Relaxed crystal structures

Sr2LaAu6 (P6/mmm), relaxed in r2SCAN:
{"group": "P6/mmm", "cell": {"a": 8.243, "c": 3.819}, "sites": [["Sr", "2c", "1/3", "2/3", 0], ["La", "1a", 0, 0, 0], ["Au", "6k", 0.3327, 0, 0.5]]}

SrAuGa (Imm2), relaxed in r2SCAN:
{"group": "Imm2", "cell": {"a": 4.601, "b": 7.833, "c": 7.952}, "sites": [["Sr", "2a", 0, 0, 0], ["Sr", "2b", 0, 0.5, 0.0883], ["Au", "4d", 0, 0.2166, 0.3837], ["Ga", "4d", 0, 0.3178, 0.7148]]}

SrAu2Zn3 (P6/mmm), relaxed in r2SCAN:
{"group": "P6/mmm", "cell": {"a": 5.572, "c": 4.337}, "sites": [["Sr", "1a", 0, 0, 0], ["Au", "2c", "1/3", "2/3", 0], ["Zn", "3g", 0.5, 0, 0.5]]}

SrAu2Zn3 (P6/mmm), relaxed in PBEsol:
{"group": "P6/mmm", "cell": {"a": 5.516, "c": 4.314}, "sites": [["Sr", "1a", 0, 0, 0], ["Au", "2c", "1/3", "2/3", 0], ["Zn", "3g", 0.5, 0, 0.5]]}

Ca3LaAu2 (Pmc21), relaxed in r2SCAN:
{"group": "Pmc2_1", "cell": {"a": 4.131, "b": 10.87, "c": 8.085}, "sites": [["Ca", "2a", 0, 0.0647, 0], ["Ca", "2a", 0, 0.2867, 0.3144], ["Ca", "2b", 0.5, 0.1929, 0.6588], ["La", "2b", 0.5, 0.4469, 0.9715], ["Au", "2a", 0, 0.4047, 0.686], ["Au", "2b", 0.5, 0.0818, 0.2944]]}

Ca3LaAu2 (P21/m), relaxed in r2SCAN:
{"group": "P2_1/m", "cell": {"a": 7.691, "b": 4.949, "c": 9.284, "beta": 89.27}, "sites": [["La", "2e", 0.6455, 0.25, 0.0789], ["Ca", "2e", 0.1488, 0.25, 0.4251], ["Ca", "2e", 0.5201, 0.25, 0.6628], ["Ca", "2e", 0.0152, 0.25, 0.8272], ["Au", "2e", 0.2474, 0.25, 0.1067], ["Au", "2e", 0.754, 0.25, 0.3929]]}

SrAuIn4 (Cmcm), relaxed in r2SCAN:
{"group": "Cmcm", "cell": {"a": 4.64, "b": 17.241, "c": 7.688}, "sites": [["Sr", "4c", 0, 0.3746, 0.25], ["Au", "4c", 0, 0.7261, 0.25], ["In", "4a", 0, 0, 0], ["In", "4c", 0, 0.5643, 0.25], ["In", "8f", 0, 0.18, 0.0512]]}

Sr2LaSi4 (Immm), relaxed in r2SCAN:
{"group": "Immm", "cell": {"a": 3.993, "b": 4.659, "c": 18.635}, "sites": [["Sr", "4i", 0, 0, 0.1828], ["La", "2b", 0, 0.5, 0.5], ["Si", "4i", 0, 0, 0.3646], ["Si", "4j", 0.5, 0, 0.4364]]}
